Relaxed surfaces of GaMnV6 (P4/mmm)

Miller indices refer to the conventional cell with roughly a = 4.2 Å, c = 6.0 Å. A slab's termination, or an adsorbate's site, needn't be the most stable one. Unless it was free, the lattice is the bulk crystal's, which may come from another functional.

A (112) slab (5 Ga, 5 Mn and 30 V atoms, net moment 0.4 μB), relaxed in r2SCAN:
40
Lattice="5.942 0 0 0 8.4228 0 0 0 23.0871" pbc="T T F"
V 1.407 2.005 7.263
V 4.535 2.005 7.263
V 2.971 0.041 7.355
Ga 0 4.233 7.386
V 2.971 4.209 7.35
V 1.529 6.394 7.392
V 4.413 6.394 7.392
Mn 0 8.41 7.395
V 0 2.117 9.425
Ga 2.971 2.133 9.425
V 0 6.344 9.428
Mn 2.971 6.346 9.419
V 1.552 8.378 9.433
V 4.39 8.378 9.433
V 1.512 4.292 9.503
V 4.43 4.292 9.503
Ga 0 0.039 11.544
V 2.971 0.039 11.544
Mn 0 4.25 11.544
V 2.971 4.25 11.544
V 1.468 6.301 11.497
V 4.474 6.301 11.497
V 1.468 2.199 11.59
V 4.474 2.199 11.59
V 1.512 4.208 13.584
V 4.43 4.208 13.584
V 1.552 0.122 13.654
V 4.39 0.122 13.654
V 0 2.157 13.659
Mn 2.971 2.154 13.668
V 0 6.384 13.662
Ga 2.971 6.368 13.662
V 2.971 0.037 15.733
Mn 0 0.09 15.692
V 1.529 2.107 15.695
V 4.413 2.107 15.695
Ga 0 4.268 15.701
V 2.971 4.291 15.737
V 1.407 6.496 15.824
V 4.535 6.496 15.824

A (100) slab (3 Ga, 3 Mn and 18 V atoms, net moment 0.9 μB), relaxed in r2SCAN with the first 8 atoms held:
24
Lattice="4.2017 0 0 0 5.9695 0 0 0 25.0641" pbc="T T F"
V 2.101 0 11.482
V 0 1.566 11.482
Mn 2.101 2.985 11.482
V 0 4.403 11.482
Ga 0 0 13.582
V 2.101 1.566 13.582
V 0 2.985 13.582
V 2.101 4.403 13.582
V 0 1.536 7.188
V 0 4.433 7.188
Mn 2.101 2.985 7.339
V 2.101 0 7.391
Ga 0 0 9.373
V 0 2.985 9.355
V 2.101 1.548 9.472
V 2.101 4.422 9.472
V 2.101 0 15.688
V 0 1.578 15.66
Mn 2.101 2.985 15.709
V 0 4.391 15.66
V 2.101 1.576 17.642
V 2.101 4.394 17.642
Ga 0 0 17.767
V 0 2.985 17.832

A (001) slab (2 Ga, 2 Mn and 12 V atoms, net moment 1.3 μB), relaxed in r2SCAN with the first 8 atoms held:
16
Lattice="4.2017 0 0 0 4.2017 0 0 0 24.9326" pbc="T T F"
V 2.101 0 10.117
V 0 2.101 10.117
Ga 0 0 11.683
V 2.101 2.101 11.683
V 2.101 0 13.25
V 0 2.101 13.25
V 0 0 14.668
Mn 2.101 2.101 14.668
V 2.101 0 7.259
V 0 2.101 7.259
Mn 2.101 2.101 8.617
V 0 0 8.686
V 2.101 0 16.11
V 0 2.101 16.11
Ga 0 0 17.617
V 2.101 2.101 17.68

A (111) slab (8 Ga, 8 Mn and 48 V atoms, net moment 2.4 μB), relaxed in r2SCAN:
64
Lattice="5.942 0 0 0 13.336 0 0 0 25.1992" pbc="T T F"
Mn 2.971 2.73 7.322
V 0 2.883 7.278
V 1.399 0.743 7.97
V 4.543 0.743 7.97
V 1.581 7.449 8.08
V 4.361 7.449 8.08
V 2.971 5.305 8.627
Ga 0 5.352 8.611
V 0 11.991 8.609
Ga 2.971 12.015 8.62
V 1.58 9.859 9.248
V 4.362 9.859 9.248
V 1.419 3.269 9.305
V 4.523 3.269 9.305
Mn 0 1.343 9.894
V 2.971 1.335 9.906
V 0 8.009 9.938
Mn 2.971 7.974 9.965
V 1.459 12.743 10.624
V 4.483 12.743 10.624
V 1.506 6.054 10.657
V 4.437 6.054 10.657
Ga 0 10.652 11.25
V 2.971 10.669 11.25
V 0 4.013 11.306
Ga 2.971 3.987 11.302
V 1.506 1.928 11.921
V 4.436 1.928 11.921
V 1.469 8.609 11.946
V 4.473 8.609 11.946
V 0 0.03 12.579
Mn 2.971 0.014 12.584
Mn 0 6.703 12.616
V 2.971 6.687 12.621
V 1.465 4.79 13.278
V 4.477 4.79 13.278
V 1.502 11.444 13.253
V 4.44 11.444 13.253
Ga 0 2.73 13.897
V 2.971 2.704 13.893
V 0 9.384 13.949
Ga 2.971 9.401 13.949
V 1.466 0.663 14.542
V 4.477 0.663 14.542
V 1.512 7.31 14.575
V 4.43 7.31 14.575
Mn 0 12.079 15.234
V 0 5.382 15.294
Mn 2.971 5.374 15.305
V 2.971 12.044 15.261
V 1.552 3.448 15.894
V 4.39 3.448 15.894
V 1.391 10.194 15.951
V 4.551 10.194 15.951
V 0 1.413 16.572
Ga 2.971 1.365 16.588
Ga 0 8.038 16.579
V 2.971 8.062 16.591
V 1.39 12.604 17.119
V 4.552 12.604 17.119
V 1.572 5.974 17.229
V 4.37 5.974 17.229
V 2.971 3.834 17.921
Mn 0 3.987 17.877

A (114) slab (8 Ga, 8 Mn and 48 V atoms, net moment 1.6 μB), relaxed in r2SCAN:
64
Lattice="5.942 0 0 0 13.2991 0 0 0 25.0964" pbc="T T F"
V 1.458 12.452 7.37
V 4.484 12.452 7.37
V 0 1.307 7.883
Mn 2.971 1.259 7.885
V 2.971 7.866 7.913
Ga 0 7.978 7.977
V 1.566 3.273 8.405
V 4.376 3.273 8.405
V 1.535 10.014 8.567
V 4.407 10.014 8.567
V 0 5.401 9.16
Ga 2.971 5.366 9.24
Mn 0 11.96 9.238
V 2.971 11.976 9.272
V 1.42 0.637 9.831
V 4.522 0.637 9.831
V 1.495 7.396 9.974
V 4.447 7.396 9.974
Ga 0 2.708 10.488
V 2.971 2.69 10.502
Mn 2.971 9.315 10.535
V 0 9.349 10.581
V 1.5 11.27 11.176
V 4.442 11.27 11.176
V 1.454 4.727 11.268
V 4.488 4.727 11.268
V 0 0.027 11.881
Ga 2.971 0.025 11.86
Mn 0 6.67 11.897
V 2.971 6.678 11.919
V 1.474 8.625 12.527
V 4.468 8.625 12.527
V 1.497 2.068 12.57
V 4.445 2.068 12.57
V 0 4.015 13.177
Mn 2.971 4.023 13.199
Ga 0 10.668 13.236
V 2.971 10.667 13.215
V 1.517 5.966 13.828
V 4.425 5.966 13.828
V 1.471 12.722 13.921
V 4.471 12.722 13.921
V 2.971 1.344 14.515
Mn 0 1.379 14.561
V 0 8.004 14.595
Ga 2.971 7.985 14.608
V 1.476 3.297 15.122
V 4.466 3.297 15.122
V 1.551 10.057 15.266
V 4.391 10.057 15.266
V 0 12.017 15.824
Ga 0 5.328 15.856
V 2.971 5.293 15.936
Mn 2.971 12.032 15.858
V 1.436 0.679 16.529
V 4.506 0.679 16.529
V 1.405 7.421 16.691
V 4.537 7.421 16.691
Ga 2.971 2.716 17.119
V 0 2.828 17.183
Mn 0 9.434 17.212
V 2.971 9.386 17.213
V 1.513 11.541 17.726
V 4.429 11.541 17.726

A (312) slab (9 Ga, 9 Mn and 54 V atoms, net moment 3.4 μB), relaxed in r2SCAN:
72
Lattice="8.4228 0 0 0.0389 10.3077 0 0 0 24.3309" pbc="T T F"
V 8.329 4.145 7.263
V 4.391 9.362 7.315
V 8.297 9.419 7.299
V 4.186 1.637 7.373
V 0.027 1.679 7.444
Ga 4.239 6.705 7.374
Mn 8.418 6.788 7.351
V 4.323 4.109 7.473
V 2.097 5.104 8.449
Ga 2.101 0.02 8.475
V 6.294 2.625 8.546
V 2.099 7.694 8.462
V 6.33 7.818 8.461
Mn 6.301 0.016 8.55
V 2.143 2.661 8.586
V 6.348 5.148 8.598
V 4.226 0.967 9.698
Mn 4.227 3.436 9.733
V 4.233 8.597 9.71
V 8.44 8.591 9.675
V 8.373 0.847 9.781
Ga 8.409 3.451 9.815
V 4.172 5.921 9.806
V 0.103 6.021 9.77
V 2.183 4.303 10.904
Mn 2.115 6.856 10.89
Ga 6.334 6.858 10.945
V 2.091 1.725 10.969
V 6.302 1.729 10.971
V 6.239 4.23 11.01
V 2.079 9.37 10.988
V 6.397 9.466 10.954
V 0.069 7.749 12.095
V 8.353 2.527 12.236
V 4.256 2.593 12.174
V 4.211 5.138 12.165
V 8.423 5.138 12.165
V 4.166 7.683 12.157
Ga 4.231 10.292 12.165
Mn 8.442 10.292 12.165
V 6.344 0.906 13.343
V 2.184 6.046 13.321
V 2.026 0.811 13.377
Ga 2.088 3.418 13.386
Mn 6.307 3.42 13.441
V 6.24 5.973 13.427
V 2.12 8.547 13.359
V 6.332 8.551 13.362
V 4.25 4.355 14.525
Ga 8.436 6.825 14.516
V 0.05 9.429 14.55
V 4.19 1.679 14.621
V 8.319 4.255 14.561
Mn 4.196 6.84 14.598
V 4.197 9.31 14.633
V 8.406 1.685 14.656
V 2.075 5.128 15.733
V 6.279 7.615 15.745
V 2.128 7.651 15.785
Mn 2.122 10.26 15.781
V 2.093 2.458 15.87
V 6.324 2.582 15.869
V 6.326 5.172 15.882
Ga 6.322 10.256 15.856
V 4.1 6.167 16.858
V 8.395 8.597 16.886
V 0.126 0.857 17.032
V 4.031 0.914 17.016
Mn 8.427 3.488 16.98
Ga 4.184 3.571 16.957
V 4.236 8.639 16.958
V 0.093 6.132 17.067

A (213) slab (8 Ga, 8 Mn and 48 V atoms, net moment 3.5 μB), relaxed in r2SCAN with the first 24 atoms held:
64
Lattice="8.4228 0 0 2.096 9.1584 0 0 0 25.3877" pbc="T T F"
V 6.389 6.248 10.695
V 4.231 7.706 10.986
V 8.442 7.706 10.986
V 8.399 0.005 11.277
V 6.389 9.14 11.379
Ga 2.135 1.439 11.669
Mn 6.346 1.439 11.669
V 8.399 2.897 11.96
V 4.293 2.873 12.062
V 2.135 4.33 12.352
V 6.346 4.33 12.352
V 8.399 5.788 12.643
V 4.293 5.764 12.745
Ga 2.135 7.222 13.035
Mn 6.346 7.222 13.035
V 8.399 8.68 13.326
V 4.293 8.656 13.428
V 4.25 0.955 13.718
V 8.462 0.955 13.718
V 6.303 2.413 14.009
V 2.197 2.389 14.111
Mn 4.25 3.846 14.402
Ga 8.462 3.846 14.402
V 6.303 5.304 14.692
V 8.413 0.766 7.344
Mn 2.062 2.438 7.626
Ga 6.362 2.47 7.612
V 4.224 3.86 7.871
V 8.48 3.929 7.974
V 2.163 5.301 8.242
V 6.293 5.363 8.3
V 8.547 6.775 8.605
V 4.058 6.908 8.555
Mn 2.091 8.203 9.029
Ga 6.328 8.177 8.959
V 2.037 0.419 9.219
V 6.393 0.454 9.272
V 4.233 1.929 9.57
V 8.443 1.926 9.586
V 2.092 3.422 9.968
V 6.35 3.369 10.042
Mn 8.45 4.817 10.263
Ga 4.23 4.859 10.303
V 2.063 6.236 10.602
V 2.229 5.221 14.708
V 4.255 6.748 15.129
V 8.485 6.713 15.082
V 6.319 8.239 15.404
V 2.196 8.244 15.484
Mn 2.166 0.471 15.798
Ga 6.368 0.497 15.796
V 4.177 1.93 16.046
V 8.571 1.884 16.061
V 2.108 3.39 16.343
V 6.366 3.278 16.478
V 4.217 4.712 16.772
V 8.5 4.771 16.894
Mn 2.201 6.22 17.081
Ga 6.317 6.257 17.125
V 8.599 7.493 17.418
V 4.193 7.821 17.462
V 4.448 0.023 17.728
V 8.293 0.144 17.772
V 2.195 1.531 17.897

A (111) slab (4 Ga, 4 Mn and 24 V atoms, net moment 1.2 μB), relaxed in r2SCAN with the first 12 atoms held:
32
Lattice="5.942 0 0 2.971 6.668 0 0 0 24.5013" pbc="T T F"
Ga 2.971 4.02 10.572
V 5.942 4.02 10.572
V 1.486 1.956 11.204
V 4.457 1.956 11.204
Mn 2.971 0.025 11.902
V 5.942 0.025 11.902
V 4.457 4.761 12.6
V 7.428 4.761 12.6
V 2.971 2.697 13.232
Ga 5.942 2.697 13.232
V 1.486 0.632 13.864
V 4.457 0.632 13.864
V 1.395 0.837 7.353
V 4.547 0.837 7.353
V 2.971 5.367 7.918
Ga 5.942 5.392 7.917
V 4.554 3.235 8.555
V 7.33 3.235 8.555
V 2.971 1.365 9.221
Mn 5.942 1.333 9.255
V 4.43 6.078 9.938
V 7.454 6.078 9.938
Mn 2.971 5.371 14.608
V 5.942 5.376 14.596
V 1.555 3.453 15.216
V 4.387 3.453 15.216
Ga 2.971 1.373 15.902
V 5.942 1.415 15.893
V 4.371 5.987 16.532
V 7.513 5.987 16.532
V 2.971 3.853 17.245
Mn 5.942 4.003 17.193

A (113) slab (7 Ga, 7 Mn and 42 V atoms, net moment 0.8 μB), relaxed in r2SCAN with the first 20 atoms held:
56
Lattice="5.942 0 0 2.971 10.7274 0 0 0 25.6582" pbc="T T F"
V 2.971 7.451 10.938
Mn 5.942 7.451 10.938
V 4.457 9.475 11.29
V 7.428 9.475 11.29
Ga 2.971 0.853 11.765
V 5.942 0.853 11.765
V 1.486 2.959 12.24
V 4.457 2.959 12.24
Mn 2.971 4.983 12.592
V 5.942 4.983 12.592
V 4.457 7.006 12.944
V 7.428 7.006 12.944
Ga 2.971 9.112 13.418
V 5.942 9.112 13.418
V 1.486 0.491 13.893
V 4.457 0.491 13.893
V 2.971 2.514 14.245
Mn 5.942 2.514 14.245
V 1.486 4.538 14.597
V 4.457 4.538 14.597
V 4.451 10.199 7.357
V 7.433 10.199 7.357
Mn 2.971 1.597 7.648
V 5.942 1.619 7.616
V 1.56 3.631 7.955
V 4.382 3.631 7.955
V 5.942 5.795 8.432
Ga 2.971 5.798 8.499
V 4.454 7.944 8.89
V 7.43 7.944 8.89
Mn 2.971 9.916 9.291
V 5.942 9.934 9.328
V 1.426 1.211 9.659
V 4.516 1.211 9.659
V 2.971 3.319 10.097
Ga 5.942 3.334 10.101
V 4.493 5.443 10.583
V 7.391 5.443 10.583
Ga 5.942 6.627 15.101
V 2.971 6.658 15.095
V 4.524 8.772 15.51
V 7.36 8.772 15.51
V 5.942 0.033 15.886
Mn 2.971 0.052 15.918
V 1.492 2.075 16.22
V 4.45 2.075 16.22
Ga 2.971 4.169 16.703
V 5.942 4.161 16.776
V 4.379 6.339 17.244
V 7.505 6.339 17.244
V 5.942 8.298 17.532
Mn 2.971 8.366 17.508
V 4.512 10.383 17.888
V 7.372 10.383 17.888
V 2.971 1.84 18.309
Ga 5.942 1.769 18.271

A (101) slab (4 Ga, 4 Mn and 24 V atoms, net moment 2.9 μB), relaxed in r2SCAN with the first 10 atoms held:
32
Lattice="4.2017 0 0 0 7.2999 0 0 0 28.2184" pbc="T T F"
V 2.101 1.182 12.349
V 0 4.953 12.434
Ga 0 2.463 13.25
Mn 2.101 6.113 13.25
V 0 7.273 14.067
V 2.101 3.744 14.152
V 2.101 1.254 14.968
V 0 4.904 14.968
V 2.101 6.064 15.785
V 0 2.535 15.87
V 2.101 1.188 7.476
V 0 2.622 8.128
V 2.101 5.953 8.148
V 0 0.126 8.906
V 2.101 3.51 9.153
Mn 2.101 1.221 9.799
Ga 0 4.937 9.774
V 0 2.428 10.623
V 2.101 6.188 10.651
V 0 0.037 11.498
V 2.101 3.664 11.565
Ga 0 0.056 16.698
Mn 2.101 3.702 16.724
V 2.101 1.356 17.529
V 0 4.87 17.456
V 0 2.507 18.426
V 2.101 6.142 18.433
V 2.101 3.679 19.303
V 0 0.136 19.356
Mn 2.101 1.338 20.041
Ga 0 4.993 20.021
V 0 2.507 20.917

A (310) slab (8 Ga, 8 Mn and 48 V atoms, net moment 2.3 μB), relaxed in r2SCAN with the first 28 atoms held:
64
Lattice="5.9695 0 0 0 13.2868 0 0 0 25.1894" pbc="T T F"
V 0 3.986 10.602
Mn 2.985 3.986 10.602
Ga 0 10.629 10.602
V 2.985 10.629 10.602
V 1.566 1.993 11.266
V 4.403 1.993 11.266
V 1.566 8.636 11.266
V 4.403 8.636 11.266
V 0 0 11.93
Mn 2.985 0 11.93
Ga 0 6.643 11.93
V 2.985 6.643 11.93
V 1.566 4.65 12.595
V 4.403 4.65 12.595
V 1.566 11.294 12.595
V 4.403 11.294 12.595
Ga 0 2.657 13.259
V 2.985 2.657 13.259
V 0 9.301 13.259
Mn 2.985 9.301 13.259
V 1.566 0.664 13.923
V 4.403 0.664 13.923
V 1.566 7.308 13.923
V 4.403 7.308 13.923
V 0 5.315 14.588
Mn 2.985 5.315 14.588
Ga 0 11.958 14.588
V 2.985 11.958 14.588
V 1.556 0.696 7.244
V 4.413 0.696 7.244
V 2.985 5.451 7.901
Ga 0 5.314 8.011
V 0 12.005 8.035
Mn 2.985 12.021 7.985
V 1.551 9.938 8.531
V 4.419 9.938 8.531
V 1.631 3.357 8.675
V 4.339 3.357 8.675
Ga 0 1.35 9.3
V 2.985 1.341 9.251
V 0 7.938 9.272
Mn 2.985 8.006 9.289
V 1.56 5.959 9.941
V 4.409 5.959 9.941
V 1.545 12.627 9.998
V 4.424 12.627 9.998
V 1.582 3.327 15.241
V 4.388 3.327 15.241
V 1.536 9.944 15.186
V 4.433 9.944 15.186
V 0 1.349 15.876
Mn 2.985 1.323 15.919
Ga 0 7.996 15.962
V 2.985 7.998 15.996
V 1.565 5.924 16.435
V 4.405 5.924 16.435
V 1.516 12.679 16.618
V 4.453 12.679 16.618
V 0 10.545 17.174
Mn 2.985 10.624 17.193
Ga 0 3.912 17.253
V 2.985 3.921 17.329
V 1.557 1.761 17.808
V 4.412 1.761 17.808

A (311) slab (8 Ga, 8 Mn and 48 V atoms, net moment 1.2 μB), relaxed in r2SCAN with the first 26 atoms held:
64
Lattice="7.2999 0 0 -0.0448 11.1311 0 0 0 24.9355" pbc="T T F"
Ga 0 1.586 10.522
V 3.628 7.152 10.522
V 4.81 0.83 10.831
V 1.137 6.396 10.831
Mn 6.068 5.561 11.171
V 2.396 11.126 11.171
V 3.699 4.726 11.511
V 0.027 10.291 11.511
V 1.209 3.97 11.819
Ga 4.837 9.535 11.819
V 6.019 3.214 12.127
V 2.347 8.779 12.127
Mn 3.65 2.379 12.468
V -0.022 7.945 12.468
V 1.281 1.544 12.808
V 4.908 7.11 12.808
V 6.091 0.788 13.116
Ga 2.418 6.354 13.116
V 3.601 0.032 13.424
V 7.228 5.598 13.424
V 4.859 4.763 13.765
Mn 1.187 10.328 13.765
V 2.49 3.928 14.105
V 6.118 9.494 14.105
Ga 0 3.172 14.413
V 3.628 8.738 14.413
V 2.708 9.653 7.288
V 3.829 3.09 7.601
V 0.151 8.871 7.763
Ga 4.921 7.991 7.942
V 1.228 2.417 8.024
V 6.027 1.507 8.198
V 2.407 7.283 8.347
V 0.001 6.385 8.479
Mn 3.63 0.846 8.606
V 1.156 11.083 8.883
V 4.912 5.536 8.96
Ga 2.359 4.761 9.185
V 6.02 10.314 9.261
V 7.165 4.055 9.636
V 3.524 9.542 9.556
V 4.866 3.158 9.844
Mn 1.193 8.746 9.843
V 2.449 2.357 10.211
V 6.162 7.934 10.21
V 4.85 2.391 14.727
V 1.085 7.978 14.69
Mn 6.062 7.158 15.042
V 2.457 1.581 15.119
V 0.083 0.723 15.302
V 3.767 6.38 15.48
V 1.191 5.592 15.652
Ga 4.891 11.102 15.737
V 6.074 4.806 16.026
V 2.394 10.319 16.054
Mn 3.658 3.946 16.34
V 7.238 9.52 16.445
V 4.758 8.579 16.619
V 1.218 3.256 16.789
V 6.129 2.315 16.918
Ga 2.201 7.904 17.004
V 7.029 6.998 17.152
V 3.576 1.635 17.334
Mn 1.163 0.814 17.569
